Relaxed crystal structures

LiSc2Al2Si2 (C2/m), relaxed in PBE:
{"group": "C2/m", "cell": {"a": 9.801, "b": 3.912, "c": 6.422, "beta": 98.87}, "sites": [["Sc", "4i", 0.6273, 0, 0.3467], ["Li", "2a", 0, 0, 0], ["Al", "4i", 0.311, 0, 0.1346], ["Si", "4i", 0.9129, 0, 0.3553]]}

Sc3Al8Si (P4/mmm), relaxed in PBE:
{"group": "P4/mmm", "cell": {"a": 4.08, "c": 12.274}, "sites": [["Sc", "1a", 0, 0, 0], ["Sc", "2g", 0, 0, 0.3322], ["Si", "1c", 0.5, 0.5, 0], ["Al", "2h", 0.5, 0.5, 0.3329], ["Al", "4i", 0, 0.5, 0.1671], ["Al", "2e", 0, 0.5, 0.5]]}

Sc5Al2Si (Cmcm), relaxed in PBE:
{"group": "Cmcm", "cell": {"a": 14.155, "b": 8.17, "c": 5.863}, "sites": [["Sc", "8e", 0.3424, 0, 0], ["Sc", "4c", 0, 0.2462, 0.25], ["Sc", "8g", 0.1159, 0.8789, 0.25], ["Si", "4c", 0, 0.6094, 0.25], ["Al", "8g", 0.2965, 0.7002, 0.25]]}

YSc3Al8 (P-4m2), relaxed in PBE:
{"group": "P-4m2", "cell": {"a": 5.416, "c": 7.674}, "sites": [["Y", "1a", 0, 0, 0], ["Sc", "1c", 0.5, 0.5, 0.5], ["Sc", "2g", 0, 0.5, 0.2556], ["Al", "4j", 0.2514, 0, 0.3773], ["Al", "4k", 0.2522, 0.5, 0.8725]]}

Sc2Al3Si2 (C2/m), relaxed in PBE:
{"group": "C2/m", "cell": {"a": 9.673, "b": 3.924, "c": 6.394, "beta": 98.96}, "sites": [["Sc", "4i", 0.6157, 0, 0.3203], ["Al", "2a", 0, 0, 0], ["Al", "4i", 0.3037, 0, 0.1365], ["Si", "4i", 0.9022, 0, 0.3664]]}

Sc2MgAl2Si2 (C2/m), relaxed in PBE:
{"group": "C2/m", "cell": {"a": 9.824, "b": 3.904, "c": 6.644, "beta": 98.97}, "sites": [["Sc", "4i", 0.6237, 0, 0.3417], ["Mg", "2a", 0, 0, 0], ["Al", "4i", 0.3032, 0, 0.1435], ["Si", "4i", 0.9079, 0, 0.3642]]}

LiSc3Al3Si2 (P-62m), relaxed in PBE:
{"group": "P-62m", "cell": {"a": 6.682, "c": 4.002}, "sites": [["Sc", "3f", 0.587, 0, 0], ["Al", "3g", 0.2478, 0, 0.5], ["Si", "2d", "1/3", "2/3", 0.5], ["Li", "1a", 0, 0, 0]]}

LiSc3Al3Si2 (Amm2), relaxed in PBE:
{"group": "Amm2", "cell": {"a": 4.039, "b": 11.998, "c": 6.561}, "sites": [["Sc", "2a", 0, 0, 0.575], ["Sc", "4d", 0, 0.2889, 0.7116], ["Li", "2b", 0.5, 0, 0.254], ["Al", "4e", 0.5, 0.1283, 0.8893], ["Al", "2a", 0, 0, 0.0177], ["Si", "4e", 0.5, 0.337, 0.0077]]}

Sc3Al6Si2 (C2/m), relaxed in PBE:
{"group": "C2/m", "cell": {"a": 9.683, "b": 3.951, "c": 10.016, "beta": 93.12}, "sites": [["Sc", "2a", 0, 0, 0], ["Sc", "4i", 0.8582, 0, 0.3912], ["Al", "4i", 0.4196, 0, 0.1854], ["Al", "4i", 0.7135, 0, 0.0895], ["Al", "4i", 0.1437, 0, 0.2682], ["Si", "4i", 0.5754, 0, 0.4126]]}

Sc5Al9Si4 (C2/m), relaxed in PBE:
{"group": "C2/m", "cell": {"a": 9.682, "b": 3.936, "c": 16.34, "beta": 91.67}, "sites": [["Sc", "2a", 0, 0, 0], ["Sc", "4i", 0.1752, 0, 0.2392], ["Sc", "4i", 0.9111, 0, 0.3747], ["Al", "4i", 0.5966, 0, 0.1135], ["Al", "4i", 0.2939, 0, 0.0547], ["Al", "4i", 0.8795, 0, 0.1639], ["Al", "4i", 0.209, 0, 0.447], ["Al", "2d", 0, 0.5, 0.5], ["Si", "4i", 0.4591, 0, 0.2534], ["Si", "4i", 0.6283, 0, 0.3589]]}
